Relaxed crystal structures

V3S (P42/nbc), relaxed in r2SCAN:
{"group": "P4_2/nbc", "origin": 2, "cell": {"a": 9.277, "c": 4.624}, "sites": [["V", "8h", 0.6026, 0.25, 0], ["V", "8j", 0.0471, 0.0471, 0.25], ["V", "8j", 0.6603, 0.6603, 0.25], ["S", "8i", 0.541, 0.25, 0.5]]}

V3P (P42/n), relaxed in r2SCAN:
{"group": "P4_2/n", "origin": 2, "cell": {"a": 9.289, "c": 4.722}, "sites": [["V", "8g", 0.0342, 0.5555, 0.2397], ["V", "8g", 0.1023, 0.2388, 0.0142], ["V", "8g", 0.1581, 0.6673, 0.73], ["P", "8g", 0.042, 0.2282, 0.5169]]}

TiV3 (Cmmm), relaxed in r2SCAN:
{"group": "Cmmm", "cell": {"a": 3.056, "b": 4.423, "c": 8.58}, "sites": [["Ti", "2a", 0, 0, 0], ["V", "2d", 0, 0, 0.5], ["V", "4l", 0, 0.5, 0.2653]]}

TiV3 (Cmmm), relaxed in PBEsol:
{"group": "Cmmm", "cell": {"a": 2.988, "b": 4.356, "c": 8.473}, "sites": [["Ti", "2a", 0, 0, 0], ["V", "2d", 0, 0, 0.5], ["V", "4l", 0, 0.5, 0.2671]]}

V3Pt (Pm-3n), relaxed in OFR2:
{"group": "Pm-3n", "cell": {"a": 4.764}, "sites": [["V", "6c", 0.25, 0, 0.5], ["Pt", "2a", 0, 0, 0]]}

V3C (Cmcm), relaxed in r2SCAN:
{"group": "Cmcm", "cell": {"a": 2.979, "b": 8.471, "c": 6.797}, "sites": [["V", "4c", 0, 0.0465, 0.25], ["V", "8f", 0, 0.3498, 0.0568], ["C", "4c", 0, 0.7574, 0.25]]}

V3C (P6322), relaxed in r2SCAN:
{"group": "P6_322", "cell": {"a": 4.802, "c": 4.68}, "sites": [["V", "6g", 0.3269, 0, 0], ["C", "2c", "1/3", "2/3", 0.25]]}

V3C (C2221), relaxed in r2SCAN:
{"group": "C222_1", "cell": {"a": 4.63, "b": 8.667, "c": 4.638}, "sites": [["V", "4a", 0.2727, 0, 0], ["V", "8c", 0.2995, 0.3293, 0.9606], ["C", "4b", 0, 0.3501, 0.25]]}
